Relaxed structures from a DFT study of interstitial H near the interface of SiO2 on Si0.75Ge0.25(110) strained to Si

They can include metastable forms and reference structures, such as a clean host or a free molecule. Learned potentials proposed many of the starting structures, and made any amorphous part.

A periodic cell (Ge24H7O73Si128, net moment 1 μB), relaxed in r2SCAN:
232
Lattice="10.8886 0 0 0 11.5491 0 -0.1192 0.8476 31.2664" pbc="T T T"
Si 1.498 4.107 0.534
Si 1.46 0.311 0.606
Si 7.934 2.192 0.625
Si 2.857 6.042 0.673
Si 7.957 6.079 0.702
Si 1.445 7.896 0.661
Si 2.711 9.88 0.696
Si 6.659 0.222 0.804
Si 2.871 2.196 0.751
Si 8.088 9.919 0.802
Si 6.666 4.143 0.86
Si 6.703 8.043 0.869
Si 9.491 2.208 2.439
Si 0.018 4.12 2.443
Si -0.002 0.309 2.498
Si 9.503 6.026 2.495
Ge 0.012 7.958 2.581
Si 9.539 9.931 2.618
Si 5.359 0.248 2.738
Si 4.008 6.054 2.71
Si 3.98 9.914 2.679
Si 4.024 2.164 2.762
Ge 5.363 4.119 2.813
Ge 5.374 7.998 2.803
Si 1.224 0.277 4.535
Si 8.16 2.192 4.452
Si 1.279 4.161 4.484
Si 8.188 6.043 4.512
Si 6.777 0.293 4.594
Ge 2.608 2.196 4.636
Si 6.847 4.123 4.65
Si 2.655 6.049 4.609
Si 1.296 7.947 4.619
Ge 2.637 9.911 4.629
Ge 8.175 9.905 4.599
Si 6.815 7.946 4.675
Si 10.843 0.245 6.508
Si 5.456 0.256 6.55
Ge 9.461 2.174 6.481
Ge -0.021 4.152 6.494
Si 4.078 6.041 6.5
Si 9.489 6.087 6.472
Si 10.855 7.98 6.55
Ge 4.072 2.209 6.586
Si 5.468 4.143 6.553
Si 5.426 7.972 6.572
Si 4.077 9.901 6.559
Si 9.505 9.89 6.579
Ge 8.119 6.06 8.431
Ge 1.337 0.27 8.471
Si 6.788 0.267 8.486
Si 2.698 2.219 8.532
Si 8.123 2.191 8.476
Si 1.329 4.103 8.479
Si 6.771 4.101 8.49
Ge 2.71 6.048 8.471
Si 1.334 8 8.474
Si 6.747 8.009 8.523
Si 2.733 9.878 8.498
Si 8.143 9.9 8.499
Si 9.488 2.187 10.397
Si -0.011 4.082 10.413
Si 4.073 6.087 10.432
Ge 9.547 6.062 10.408
Si 0.019 8.02 10.436
Si 9.516 9.902 10.414
Si -0.032 11.823 10.441
Ge 5.406 11.817 10.444
Si 4.009 2.2 10.464
Ge 5.413 4.123 10.456
Si 5.426 7.988 10.478
Si 4.033 9.866 10.465
Si 8.136 2.191 12.33
Si 2.68 2.187 12.398
Si 1.318 4.103 12.357
Si 6.784 4.095 12.411
Ge 2.675 6.065 12.357
Ge 8.137 6.055 12.394
Si 1.307 8.02 12.409
Si 6.744 7.992 12.432
Si 2.708 9.899 12.419
Ge 8.162 9.899 12.388
Si 1.345 11.806 12.362
Si 6.777 11.837 12.403
Si 4.06 2.173 14.311
Ge 9.523 2.216 14.272
Si 5.429 4.075 14.33
Si 0.012 4.152 14.306
Ge 4.102 6.067 14.333
Si 9.533 6.064 14.316
Si 5.422 11.826 14.332
Si -0.027 7.984 14.356
Si 5.427 8.037 14.392
Si 4.032 9.923 14.393
Si 9.487 9.869 14.378
Ge 0.022 11.779 14.359
Si 1.461 4.099 16.164
Ge 8.086 6.057 16.213
Si 2.781 2.168 16.273
Ge 8.2 2.193 16.295
Si 6.745 4.094 16.266
Si 2.732 6.036 16.272
Si 8.083 9.91 16.268
Si 1.357 11.85 16.35
Si 6.753 11.825 16.273
Ge 1.314 7.976 16.366
Si 6.698 8.021 16.387
Si 2.717 9.925 16.387
Si 0.195 4.196 18.08
Si 9.526 5.945 18.069
Si 4.115 2.181 18.225
Si 9.669 2.332 18.201
Si 5.446 4.109 18.229
Si 4.04 5.991 18.207
Si 9.418 9.97 18.174
Si 5.448 11.792 18.232
Si 10.68 7.978 18.261
Si -0.032 11.816 18.27
Si 5.3 7.944 18.359
Si 3.998 9.965 18.395
H 3.2 2.181 19.408
O 8.658 2.762 19.444
O 8.622 5.514 19.393
O 1.045 4.345 19.51
O 6.393 4.111 19.594
O 3.121 5.99 19.581
O 8.535 10.098 19.575
O 6.429 11.726 19.568
O 0.845 11.582 19.655
O 6.134 7.672 19.792
O 3.112 10.24 19.785
Si 7.966 4.14 19.948
Si 1.923 5.344 20.436
Si 0.28 7.92 20.54
Si 7.434 10.853 20.471
Si 1.761 10.639 20.595
O 1.032 6.556 21.037
O 1.043 9.263 21.066
H 9.846 7.927 21.202
Si 6.132 8.182 21.313
O 6.675 9.706 21.338
O 8.213 4.167 21.528
O 8.103 11.876 21.537
O 2.521 4.512 21.682
O 4.649 8.2 21.986
O 1.961 11.458 21.977
O 7.001 7.205 22.31
O 3.135 2.103 22.617
O 4.982 3.99 22.603
Si 3.382 3.699 22.745
Si 7.726 0.831 23.019
O 6.642 2.018 23.028
Si 8.719 4.597 22.969
O 9.192 6.154 23.1
Si 2.114 0.982 23.169
O 9.977 3.712 23.438
Si 8.1 7.281 23.502
Si 6.102 3.409 23.631
Si 4.47 8.325 23.586
O 0.74 1.695 23.663
O 8.438 8.867 23.682
O 9.068 1.257 23.792
O 7.041 11.177 23.829
O 7.39 4.365 23.894
O 3.232 9.272 23.959
H 0.406 9.646 24.059
Si 10.233 2.294 24.174
O 4.171 6.852 24.213
O 5.839 8.917 24.24
O 2.953 4.075 24.275
Si 7.237 9.711 24.417
O 2.69 11.752 24.474
O 0.806 9.877 24.9
Si 2.387 10.23 24.953
O 5.343 3.238 25.065
O 7.814 6.883 25.103
Si 3.899 3.788 25.567
Si 3.656 6.683 25.741
O 10.132 2.57 25.781
O 2.049 6.931 25.82
O 7.591 9.88 25.992
O 10.319 7.173 26.112
Si 8.877 6.476 26.233
O 4.046 5.223 26.322
O 9.053 4.907 26.406
O 3.222 2.68 26.508
O 2.824 9.993 26.499
H 6.762 12.253 26.544
O 4.387 7.846 26.585
Si 0.858 7.007 26.89
Si 9.46 3.425 26.97
Si 6.764 10.867 27
O 5.271 10.314 27.118
Si 4.058 9.281 27.264
O 8.105 2.792 27.597
O 8.298 7.186 27.729
O 1.349 1.276 27.785
O 0.864 5.691 27.798
Si 2.628 2.253 27.938
O 1.041 8.232 27.911
H 8.793 8.041 27.983
O 10.454 3.56 28.235
O 7.446 10.735 28.464
O 9.828 11.937 28.508
O 9.653 9.303 28.635
O 2.156 3.596 28.716
O 7.374 5.008 28.714
O 3.743 1.474 28.816
Si 0.787 4.447 28.814
O 3.862 8.924 28.831
Si 7.412 3.395 28.939
Si 0.502 12.088 28.946
O 5.882 2.92 29.03
O 5.92 7.2 29.031
Si 7.38 6.548 29.073
Si 0.365 9.12 29.056
O 1.061 10.57 29.086
Si 8.914 10.725 29.084
Si 4.793 2.083 29.89
Si 4.753 8.028 29.852
O 8.268 3.029 30.264
O 0.554 4.914 30.337
O 8.303 6.956 30.319
O 0.605 1.288 30.371
O 0.437 8.494 30.528
O 3.781 7 30.63
O 5.567 0.932 30.711
O 8.895 10.774 30.681
O 5.538 9.012 30.848
H 3.525 10.749 30.81
O 3.981 3.048 30.892
H 5.643 5.064 30.942

A periodic cell (Ge24H7O73Si128, charge -1), relaxed in r2SCAN:
232
Lattice="10.8886 0 0 0 11.5491 0 -0.1192 0.8476 31.2664" pbc="T T T"
Si 1.564 4.11 0.494
Si 1.507 0.328 0.601
Si 7.971 2.181 0.623
Si 7.988 6.096 0.586
Si 2.943 2.194 0.708
Si 2.894 6.055 0.683
Si 1.475 7.899 0.656
Si 2.735 9.885 0.69
Si 6.692 0.215 0.836
Si 6.707 4.148 0.811
Si 6.734 8.046 0.837
Si 8.118 9.928 0.799
Si 9.524 2.215 2.448
Si 0.058 4.126 2.416
Si 9.519 6.026 2.43
Si 0.031 0.314 2.499
Ge 0.041 7.951 2.578
Si 9.577 9.928 2.615
Si 4.061 2.188 2.748
Si 4.052 6.059 2.715
Si 4.008 9.916 2.674
Si 5.372 0.259 2.751
Ge 5.424 4.13 2.787
Ge 5.414 8.006 2.786
Si 1.257 0.28 4.533
Si 8.178 2.201 4.45
Si 1.302 4.166 4.465
Si 8.219 6.046 4.465
Si 6.798 0.297 4.595
Ge 2.635 2.208 4.616
Si 6.87 4.135 4.64
Si 2.686 6.051 4.599
Si 1.319 7.948 4.61
Ge 2.663 9.91 4.619
Ge 8.201 9.913 4.585
Si 6.844 7.952 4.657
Si 9.506 6.092 6.444
Si 5.469 0.264 6.539
Si 10.862 0.252 6.497
Ge 9.476 2.176 6.467
Si 5.482 4.149 6.538
Ge -0.008 4.155 6.471
Si 4.093 6.047 6.498
Si -0.017 7.986 6.541
Si 4.093 9.904 6.548
Ge 4.085 2.214 6.57
Si 5.447 7.977 6.555
Si 9.521 9.897 6.567
Ge 8.13 6.067 8.404
Ge 1.349 0.273 8.46
Si 6.794 0.272 8.474
Si 2.707 2.226 8.512
Si 8.131 2.195 8.454
Si 1.337 4.112 8.463
Si 6.779 4.107 8.479
Ge 2.721 6.055 8.463
Si 1.34 8.001 8.469
Si 6.753 8.01 8.513
Si 2.743 9.879 8.486
Si 8.15 9.904 8.485
Si 9.487 2.192 10.383
Si -0.013 4.091 10.393
Ge 5.415 4.13 10.443
Si 4.073 6.09 10.423
Ge 9.54 6.067 10.385
Si 0.016 8.024 10.423
Si 9.51 9.905 10.406
Si -0.035 11.824 10.426
Ge 5.404 11.82 10.429
Si 4.008 2.207 10.451
Si 5.429 7.991 10.467
Si 4.033 9.867 10.457
Si 8.125 2.197 12.31
Si 1.31 4.106 12.34
Ge 2.67 6.069 12.346
Si 2.671 2.191 12.381
Si 6.773 4.099 12.4
Ge 8.129 6.058 12.373
Si 1.299 8.024 12.401
Si 6.735 7.996 12.429
Si 2.702 9.904 12.407
Ge 8.154 9.903 12.38
Si 1.335 11.808 12.351
Si 6.766 11.839 12.39
Ge 9.507 2.221 14.245
Si 4.041 2.175 14.293
Si 5.411 4.077 14.317
Si -0.005 4.156 14.285
Ge 4.084 6.071 14.332
Si 9.516 6.069 14.302
Si -0.041 7.987 14.349
Ge 0.001 11.784 14.339
Si 5.406 11.829 14.311
Si 5.415 8.037 14.391
Si 4.017 9.923 14.382
Si 9.469 9.869 14.375
Si 1.434 4.103 16.146
Si 2.755 2.17 16.249
Ge 8.061 6.057 16.192
Si 6.738 11.831 16.245
Ge 8.185 2.195 16.264
Si 6.723 4.093 16.252
Si 2.702 6.041 16.263
Si 8.06 9.911 16.267
Si 1.329 11.851 16.331
Ge 1.281 7.981 16.366
Si 6.67 8.02 16.394
Si 2.693 9.93 16.372
Si 0.166 4.194 18.065
Si 9.493 5.94 18.054
Si 4.088 2.182 18.199
Si 9.642 2.328 18.181
Si 5.412 4.112 18.212
Si 4.001 5.99 18.205
Si 9.38 9.976 18.188
Si 5.439 11.807 18.206
Si 10.635 7.977 18.256
Si -0.056 11.812 18.264
Si 5.253 7.948 18.373
Si 3.987 9.985 18.375
H 3.164 2.174 19.373
O 8.601 2.758 19.384
O 8.568 5.503 19.351
O 1.023 4.328 19.479
O 6.432 11.767 19.518
O 6.351 4.104 19.569
O 3.079 5.968 19.566
O 8.502 10.126 19.58
O 0.841 11.582 19.623
O 3.115 10.289 19.75
O 6.034 7.683 19.811
Si 7.924 4.13 19.936
Si 1.884 5.323 20.439
Si 0.255 7.92 20.538
Si 7.39 10.885 20.48
Si 1.761 10.647 20.585
O 0.977 6.536 20.999
O 1.076 9.242 20.981
H 9.82 7.972 21.182
Si 6.043 8.213 21.344
O 6.572 9.746 21.279
O 8.188 4.131 21.495
O 8.041 11.913 21.539
O 2.459 4.489 21.676
O 4.57 8.242 22.024
O 1.949 11.453 21.953
O 6.947 7.237 22.275
O 3.071 2.086 22.594
O 4.902 3.995 22.593
Si 3.312 3.677 22.763
Si 8.666 4.627 22.943
Si 7.647 0.853 23.039
O 6.558 2.036 23.021
O 9.138 6.181 22.954
Si 2.029 0.982 23.159
O 9.913 3.737 23.412
O 0.633 1.708 23.533
Si 8.078 7.31 23.462
Si 6.033 3.437 23.629
Si 4.385 8.358 23.644
O 8.373 8.913 23.594
O 8.971 1.304 23.82
O 7.319 4.401 23.833
O 6.949 11.177 23.79
O 3.209 9.381 24.005
Si 10.175 2.322 24.157
O 3.981 6.907 24.231
O 2.867 4.025 24.283
O 5.796 8.906 24.251
Si 7.192 9.716 24.403
O 2.536 11.801 24.506
O 0.74 9.963 24.898
O 7.82 6.894 25.011
Si 2.316 10.272 25.026
O 5.282 3.282 25.062
H 0.392 9.094 25.141
Si 3.837 3.833 25.584
O 10.176 2.601 25.754
Si 3.428 6.731 25.773
O 1.854 7.009 25.865
O 10.306 7.261 25.988
O 7.593 9.931 25.952
Si 8.858 6.573 26.241
O 9.083 4.955 26.269
O 3.96 5.276 26.278
H 6.672 12.247 26.536
O 3.218 2.725 26.572
O 4.263 7.858 26.593
O 2.847 10.103 26.552
Si 9.559 3.556 26.916
Si 6.764 10.863 27.005
Si 0.673 6.912 27.129
O 5.309 10.237 27.183
Si 4.025 9.283 27.298
O 8.268 2.871 27.639
O 8.058 7.101 27.554
O 1.427 1.227 27.826
O 1.58 5.653 27.829
O 1.109 8.293 27.941
Si 2.694 2.212 27.996
O 10.639 3.753 28.101
H 10.429 6.498 28.105
O 7.492 10.827 28.451
O 9.882 11.994 28.536
O 9.706 9.387 28.711
O 3.861 1.418 28.806
Si 1.008 4.513 28.785
O 2.224 3.438 28.934
O 7.406 4.995 28.931
Si 7.441 6.6 28.941
O 3.859 8.933 28.879
Si 7.541 3.401 28.98
Si 0.547 12.08 28.981
O 6.035 2.825 29.068
O 5.927 7.174 29.083
Si 0.379 9.127 29.077
Si 8.957 10.769 29.078
O 1.107 10.58 29.215
Si 4.784 8.024 29.845
Si 4.901 2.023 29.881
O 8.388 2.969 30.314
O 0.639 4.948 30.32
O 8.322 7.039 30.255
O 0.624 1.309 30.409
O 0.447 8.494 30.576
O 3.831 7.01 30.683
O 8.89 10.884 30.691
O 5.622 0.864 30.752
H 3.577 10.758 30.831
O 4.1 2.979 30.92
O 5.541 9.036 30.864
H 5.599 5.023 30.974

A periodic cell (Ge24H7O73Si128, charge +1), relaxed in r2SCAN:
232
Lattice="10.8886 0 0 0 11.5491 0 -0.1192 0.8476 31.2664" pbc="T T T"
Si 1.504 4.12 0.546
Si 1.483 0.341 0.621
Si 7.931 2.199 0.631
Si 7.97 6.104 0.6
Si 2.853 6.063 0.675
Si 1.452 7.923 0.653
Si 2.72 9.903 0.702
Si 6.635 0.248 0.843
Si 2.889 2.224 0.771
Si 6.677 4.168 0.825
Si 6.71 8.056 0.834
Si 8.066 9.958 0.823
Si 9.491 6.045 2.447
Si 0 0.325 2.506
Si 9.493 2.226 2.451
Si 0.016 4.143 2.453
Ge 0.01 7.97 2.571
Si 9.539 9.945 2.627
Si 4.019 6.069 2.707
Si 3.987 9.924 2.688
Si 5.344 0.269 2.771
Si 4.039 2.201 2.783
Ge 5.394 4.146 2.8
Ge 5.39 8.011 2.784
Si 1.237 0.288 4.541
Si 8.155 2.211 4.461
Si 1.28 4.176 4.49
Si 8.196 6.059 4.483
Si 6.779 0.307 4.612
Ge 2.611 2.217 4.645
Si 6.85 4.146 4.65
Si 2.662 6.063 4.602
Si 1.295 7.961 4.61
Ge 2.642 9.918 4.632
Ge 8.178 9.92 4.604
Si 6.819 7.961 4.664
Si 10.846 0.258 6.508
Ge 9.461 2.183 6.477
Ge -0.026 4.162 6.495
Si 4.076 6.055 6.503
Si 9.491 6.1 6.461
Si 10.857 7.992 6.55
Si 5.452 0.27 6.558
Ge 4.072 2.221 6.592
Si 5.465 4.157 6.552
Si 5.429 7.983 6.566
Si 4.077 9.911 6.561
Si 9.507 9.903 6.581
Ge 8.12 6.071 8.423
Ge 1.34 0.276 8.472
Si 6.785 0.275 8.492
Si 2.697 2.229 8.534
Si 8.12 2.198 8.467
Si 1.329 4.115 8.482
Si 6.77 4.111 8.491
Ge 2.711 6.059 8.473
Si 1.332 8.004 8.479
Si 6.745 8.014 8.521
Si 2.732 9.883 8.501
Si 8.14 9.907 8.5
Si 9.484 2.192 10.394
Si -0.017 4.09 10.414
Si 4.071 6.09 10.43
Ge 9.539 6.067 10.403
Si 0.012 8.024 10.436
Si 9.509 9.906 10.419
Si -0.039 11.825 10.44
Si 4.008 2.207 10.47
Ge 5.413 4.13 10.459
Si 5.425 7.991 10.476
Si 4.031 9.868 10.47
Ge 5.401 11.82 10.451
Si 8.128 2.193 12.325
Si 2.677 2.189 12.403
Si 1.315 4.102 12.358
Si 6.777 4.096 12.416
Ge 2.672 6.065 12.355
Ge 8.132 6.053 12.394
Si 1.304 8.021 12.414
Si 6.742 7.993 12.433
Si 2.704 9.902 12.422
Ge 8.158 9.901 12.394
Si 1.342 11.808 12.362
Si 6.771 11.836 12.412
Si 4.053 2.169 14.317
Ge 9.516 2.215 14.256
Si 0.006 4.149 14.308
Si 5.423 4.071 14.339
Ge 4.095 6.064 14.334
Si 9.526 6.059 14.323
Si 5.418 11.824 14.343
Si -0.035 7.978 14.364
Si 5.423 8.03 14.391
Si 4.03 9.918 14.395
Si 9.482 9.866 14.385
Ge 0.013 11.78 14.353
Si 1.453 4.093 16.171
Ge 8.082 6.047 16.224
Si 2.773 2.16 16.277
Ge 8.203 2.189 16.279
Si 6.739 4.086 16.278
Si 2.725 6.03 16.27
Si 8.079 9.906 16.278
Si 1.346 11.841 16.346
Si 6.753 11.824 16.285
Ge 1.301 7.966 16.374
Si 6.696 8.014 16.379
Si 2.704 9.916 16.382
Si 0.195 4.187 18.097
Si 9.517 5.927 18.09
Si 4.105 2.173 18.234
Si 9.669 2.315 18.188
Si 5.438 4.1 18.245
Si 4.037 5.987 18.203
Si 9.399 9.96 18.198
Si 5.443 11.787 18.246
Si 5.293 7.943 18.342
Si 10.664 7.968 18.274
Si -0.04 11.799 18.274
Si 3.992 9.961 18.385
H 3.182 2.169 19.41
O 8.615 2.72 19.399
O 8.613 5.479 19.41
O 1.055 4.337 19.519
O 6.379 4.099 19.614
O 3.107 6.009 19.565
O 8.511 10.094 19.599
O 6.398 11.703 19.601
O 0.849 11.572 19.65
O 6.139 7.689 19.771
O 3.111 10.226 19.776
Si 7.958 4.097 19.948
Si 1.932 5.346 20.441
Si 0.286 7.915 20.549
Si 7.407 10.834 20.503
Si 1.767 10.634 20.594
O 1.034 6.55 21.046
O 1.051 9.259 21.071
H 9.85 7.932 21.207
Si 6.121 8.155 21.302
O 6.659 9.685 21.387
O 8.251 4.058 21.521
O 8.06 11.84 21.594
O 2.564 4.527 21.677
O 4.634 8.157 21.97
O 1.979 11.457 21.969
O 6.997 7.173 22.282
O 3.151 2.109 22.586
O 5.016 3.971 22.611
Si 3.411 3.699 22.741
Si 8.761 4.546 22.946
O 9.221 6.111 22.998
Si 7.747 0.823 23.076
O 6.626 1.966 23.124
Si 2.145 0.986 23.157
O 10.027 3.699 23.45
Si 8.133 7.213 23.441
Si 4.426 8.293 23.564
O 8.451 8.824 23.624
O 0.776 1.682 23.68
Si 6.122 3.404 23.66
O 9.107 1.257 23.79
O 7.431 4.339 23.873
O 3.219 9.271 23.941
H 0.457 9.625 24.025
O 7.139 11.163 23.978
Si 10.276 2.286 24.199
O 4.125 6.841 24.215
O 5.814 8.904 24.209
O 2.977 4.065 24.27
Si 7.228 9.628 24.308
O 2.754 11.763 24.451
O 0.811 9.944 24.858
Si 2.4 10.256 24.936
O 7.841 6.856 25.022
O 5.372 3.288 25.099
Si 3.91 3.811 25.579
O 10.151 2.537 25.802
Si 3.608 6.698 25.751
O 2.011 6.963 25.843
O 7.569 9.722 26.022
O 10.275 7.147 26.12
O 4.013 5.247 26.335
Si 8.817 6.447 26.265
O 9.054 4.866 26.351
H 6.836 12.185 26.357
O 3.253 2.693 26.521
H 7.753 8.877 26.499
O 2.836 10.031 26.484
O 4.376 7.873 26.555
Si 0.803 7.049 26.911
Si 9.469 3.423 26.973
Si 6.733 10.91 27.04
O 5.279 10.308 27.114
Si 4.031 9.285 27.266
O 8.069 7.13 27.55
O 8.123 2.784 27.62
O 1.366 1.327 27.791
O 0.862 5.764 27.864
O 1.01 8.313 27.881
Si 2.644 2.299 27.953
O 10.469 3.593 28.23
O 7.482 10.834 28.439
O 9.85 12.043 28.541
O 2.171 3.65 28.715
O 9.677 9.438 28.685
O 3.744 1.504 28.839
Si 0.789 4.484 28.828
O 7.39 4.996 28.812
O 3.857 8.934 28.828
Si 7.399 6.591 28.95
O 5.911 2.894 29.049
Si 7.439 3.395 28.968
O 5.895 7.188 29.032
Si 0.531 12.145 28.961
Si 0.359 9.192 29.052
O 1.099 10.632 29.104
Si 8.95 10.822 29.114
Si 4.757 8.024 29.844
Si 4.801 2.101 29.913
O 8.297 7.012 30.237
O 8.291 2.979 30.289
O 0.643 1.345 30.389
O 0.547 4.902 30.367
O 0.464 8.538 30.518
O 3.772 7.021 30.637
O 8.854 10.915 30.704
O 5.548 0.94 30.752
O 5.53 9.036 30.831
H 3.544 10.772 30.826
O 3.994 3.076 30.912
H 5.603 5.052 30.953

A periodic cell (Ge24H7O73Si128, charge +1), relaxed in r2SCAN:
232
Lattice="10.8886 0 0 0 11.5491 0 -0.1192 0.8476 31.2664" pbc="T T T"
Si 1.508 0.275 0.634
Si 7.919 2.155 0.61
Si 1.475 4.034 0.593
Si 7.875 6.058 0.625
Si 1.577 7.878 0.715
Si 8.075 9.892 0.736
Si 6.642 0.185 0.8
Si 2.901 2.168 0.784
Si 2.837 5.945 0.81
Si 6.643 8.032 0.81
Si 2.785 9.877 0.819
Si 6.637 4.099 0.852
Si 9.456 6.001 2.43
Si 10.872 0.274 2.489
Si 9.466 2.169 2.452
Si 10.865 4.088 2.466
Ge 10.856 7.934 2.507
Si 9.498 9.905 2.593
Si 5.405 0.23 2.778
Si 4.051 2.132 2.795
Ge 5.409 4.065 2.848
Si 4.067 5.997 2.772
Ge 5.397 7.971 2.804
Si 4.037 9.902 2.776
Si 1.217 0.247 4.536
Si 8.173 2.166 4.485
Si 1.272 4.133 4.487
Si 8.201 6.02 4.489
Si 6.797 0.272 4.636
Ge 2.602 2.168 4.641
Si 2.65 6.024 4.613
Si 1.284 7.925 4.563
Ge 8.185 9.881 4.602
Si 6.872 4.097 4.679
Si 6.832 7.922 4.674
Ge 2.628 9.886 4.66
Si 10.849 0.224 6.515
Ge 9.474 2.151 6.495
Ge -0.017 4.13 6.502
Si 4.069 6.026 6.511
Si 9.5 6.067 6.459
Si -0.025 7.961 6.526
Si 5.447 0.239 6.562
Ge 4.066 2.19 6.59
Si 5.461 4.127 6.558
Si 5.425 7.953 6.567
Si 4.072 9.879 6.579
Si 9.513 9.869 6.577
Ge 8.121 6.048 8.416
Ge 1.345 0.252 8.474
Si 6.785 0.251 8.49
Si 2.699 2.207 8.535
Si 8.118 2.176 8.472
Si 1.335 4.094 8.486
Si 6.768 4.09 8.494
Ge 2.715 6.037 8.482
Si 1.335 7.981 8.465
Si 6.744 7.991 8.52
Si 2.734 9.859 8.514
Si 8.14 9.883 8.492
Si 9.484 2.179 10.397
Si -0.017 4.077 10.411
Si 4.075 6.076 10.435
Ge 9.539 6.053 10.394
Si 0.012 8.01 10.421
Si 9.509 9.891 10.408
Si -0.039 11.811 10.437
Ge 5.404 11.805 10.449
Si 4.012 2.192 10.467
Ge 5.415 4.116 10.462
Si 5.428 7.977 10.479
Si 4.035 9.853 10.478
Si 8.132 2.188 12.328
Si 2.676 2.183 12.395
Si 1.315 4.097 12.352
Si 6.782 4.09 12.415
Ge 8.133 6.049 12.382
Ge 2.672 6.061 12.352
Si 1.305 8.017 12.4
Si 6.745 7.989 12.435
Si 2.704 9.897 12.423
Ge 8.161 9.895 12.383
Si 1.341 11.803 12.359
Si 6.776 11.831 12.405
Si 4.054 2.173 14.306
Ge 9.516 2.219 14.265
Si 5.422 4.074 14.332
Si 0.007 4.152 14.3
Ge 4.1 6.068 14.326
Si 9.531 6.064 14.303
Ge 0.014 11.784 14.349
Si 5.417 11.828 14.327
Si -0.029 7.983 14.35
Si 5.424 8.035 14.395
Si 4.031 9.923 14.393
Si 9.486 9.869 14.37
Si 1.458 4.104 16.158
Ge 8.078 6.06 16.19
Si 2.777 2.172 16.266
Ge 8.193 2.203 16.285
Si 6.732 4.101 16.272
Si 2.73 6.041 16.258
Si 8.077 9.918 16.253
Si 6.749 11.834 16.265
Si 1.349 11.855 16.339
Ge 1.314 7.98 16.356
Si 6.696 8.026 16.387
Si 2.713 9.932 16.383
Si 9.521 5.955 18.043
Si 0.19 4.207 18.075
Si 4.109 2.191 18.222
Si 9.659 2.345 18.195
Si 5.433 4.124 18.245
Si 4.032 6.013 18.198
Si 10.668 7.989 18.238
Si 9.408 9.978 18.16
Si 5.453 11.81 18.231
Si -0.046 11.827 18.262
Si 5.297 7.959 18.366
Si 4.002 9.983 18.391
O 8.59 5.536 19.345
H 3.18 2.179 19.393
O 8.637 2.781 19.42
O 1.047 4.355 19.497
O 3.074 6.053 19.539
O 6.382 4.125 19.605
O 8.514 10.09 19.551
O 0.846 11.598 19.633
O 6.446 11.759 19.554
O 6.102 7.69 19.81
O 3.111 10.262 19.771
Si 7.961 4.164 19.937
Si 1.905 5.381 20.417
Si 0.254 7.94 20.522
Si 7.439 10.869 20.461
Si 1.755 10.653 20.579
O 0.987 6.569 21.017
O 1.04 9.274 21.029
H 9.814 7.969 21.166
Si 6.11 8.222 21.327
O 6.652 9.744 21.326
O 8.266 4.213 21.501
O 8.14 11.87 21.522
O 2.546 4.584 21.658
O 4.627 8.266 22.003
O 1.944 11.465 21.964
O 6.971 7.26 22.333
O 3.121 2.141 22.476
O 5.002 4.013 22.553
Si 3.404 3.722 22.683
O 6.679 2.051 22.942
Si 7.754 0.856 22.994
Si 8.748 4.654 22.952
Si 2.127 1.038 23.104
O 9.19 6.22 23.068
O 10.003 3.765 23.424
Si 8.086 7.323 23.518
O 0.763 1.734 23.641
Si 6.135 3.429 23.568
Si 4.431 8.378 23.6
O 8.386 8.92 23.722
O 9.093 1.3 23.762
O 7.406 4.397 23.848
O 7.043 11.232 23.828
O 3.174 9.308 23.974
Si 10.254 2.342 24.157
O 2.978 4.029 24.229
O 4.115 6.899 24.203
O 5.765 9.003 24.304
H 0.388 9.821 24.402
O 2.788 11.857 24.403
Si 7.191 9.775 24.453
O 5.384 3.222 25.002
Si 2.495 10.376 24.976
O 7.779 6.893 25.075
O 0.921 10.069 25.161
Si 3.942 3.756 25.51
Si 3.535 6.612 25.684
O 1.917 6.74 25.736
O 10.152 2.605 25.763
O 7.508 9.967 26.033
O 10.227 7.213 26.221
O 4.051 5.195 26.256
Si 8.756 6.509 26.305
O 9.021 4.922 26.357
O 3.305 2.661 26.49
O 3.169 10.231 26.468
O 4.172 7.759 26.64
H 6.131 12.051 26.63
Si 9.473 3.477 26.942
Si 0.808 7.052 26.874
Si 6.679 10.8 27.157
Si 4.078 9.204 27.288
O 8.163 2.787 27.616
O 8.029 7.094 27.65
O 1.262 8.409 27.636
O 5.475 9.831 27.679
O 1.368 1.379 27.754
Si 2.654 2.334 27.915
O 0.861 5.923 28.015
O 10.494 3.677 28.181
H 9.002 8.526 28.278
O 7.573 11.051 28.465
O 10.076 11.753 28.523
O 2.195 3.718 28.634
O 9.568 9.229 28.623
O 3.7 1.506 28.84
Si 0.806 4.533 28.825
O 7.235 4.938 28.81
O 3.476 8.808 28.888
Si 0.709 12.035 28.922
Si 7.431 3.343 28.954
Si 7.258 6.522 28.961
O 5.728 7.123 29.017
Si 1.684 9.081 29.01
O 1.58 10.661 28.995
O 5.934 2.771 29.057
Si 9.014 10.669 29.072
Si 4.777 2.053 29.915
Si 4.634 7.905 29.909
O 8.31 2.993 30.28
O 8.139 6.957 30.252
O 1.07 8.475 30.346
O 0.738 1.2 30.373
O 0.566 4.839 30.394
O 3.665 6.903 30.684
O 8.949 10.766 30.684
O 5.462 0.877 30.784
O 5.393 8.969 30.827
O 3.983 3.06 30.902
H 3.592 10.722 30.927
H 5.545 5.002 30.997
